Relaxed surfaces of NaNi4O8 (Cmcm)

Miller indices refer to the conventional cell with roughly a = 5.5 Å, b = 9.8 Å, c = 11.3 Å. A slab's termination, or an adsorbate's site, needn't be the most stable one. Unless it was free, the lattice is the bulk crystal's, which may come from another functional.

A (001) slab (4 Na, 16 Ni and 32 O atoms, net moment 4 μB), relaxed in r2SCAN:
52
Lattice="5.6105 0 0 0.1556 9.6262 0 0 0 26.2228" pbc="T T F"
Na 1.308 0.813 7.645
O 2.72 1.542 9.233
O 0.034 1.628 9.314
O 1.507 4.007 9.319
O 4.335 4.014 9.342
O 0.139 6.428 9.341
O 3.016 6.35 9.274
O 4.333 8.834 9.289
O 1.496 8.871 9.283
Ni 4.332 7.213 10.244
Ni 2.921 9.621 10.234
Ni 5.569 0.008 10.263
Ni 1.448 2.411 10.269
Ni 4.248 2.414 10.282
Ni 0.125 4.812 10.278
Ni 2.929 4.808 10.255
Ni 1.525 7.21 10.269
O 1.386 0.791 11.204
O 4.159 0.771 11.201
O 2.844 3.192 11.217
O 1.547 5.561 11.23
O 4.328 5.618 11.207
O 2.933 8.014 11.184
O 5.635 8.094 11.25
O 0.182 3.273 11.288
Na 1.468 4.028 13.121
Na 4.352 8.841 13.102
O 3.065 8.086 14.935
O 4.274 0.748 14.992
O 1.445 0.805 15.015
O 5.661 3.201 15.039
O 2.752 3.281 14.973
O 1.431 5.584 15.022
O 4.269 5.604 15.019
O 5.727 8.005 15.006
Ni 1.52 7.227 15.941
Ni 3.008 9.625 15.945
Ni 1.449 2.4 15.978
Ni 4.253 2.397 15.954
Ni 2.842 4.821 15.959
Ni 5.649 4.808 15.989
Ni 4.331 7.224 15.953
Ni 0.201 9.621 15.968
O 0.133 1.537 16.948
O 2.867 1.615 16.882
O 1.45 4.021 16.933
O 4.224 4.058 16.939
O 2.917 6.441 16.908
O 1.608 8.827 16.88
O 4.39 8.82 16.904
O 5.603 6.355 16.99
Na 4.191 5.626 18.578

A (001) slab (2 Na, 8 Ni and 16 O atoms, net moment 2 μB), relaxed in r2SCAN with the first 9 atoms held:
26
Lattice="5.5322 0 0 2.7661 4.8813 0 0 0 24.3928" pbc="T T F"
Na 5.532 1.613 11.281
O 5.532 3.12 13.111
O 1.378 0.833 13.193
O 4.154 0.833 13.193
O 2.766 3.263 13.183
Ni 0 0 14.132
Ni 2.766 0 14.132
Ni 1.383 2.441 14.132
Ni 4.149 2.441 14.132
O 2.766 1.642 7.482
O 5.532 1.596 7.489
O 4.153 4.034 7.508
O 6.912 4.034 7.508
Ni 1.384 2.417 8.427
Ni 4.148 2.417 8.427
Ni 2.766 4.856 8.426
Ni 5.532 4.857 8.452
O 1.365 0.811 9.385
O 4.167 0.811 9.385
O 2.766 3.237 9.375
O 5.532 3.168 9.413
O 5.532 1.649 15.117
O 4.164 4.046 15.095
O 6.9 4.046 15.095
O 2.766 1.749 15.176
Na 2.766 3.367 16.65
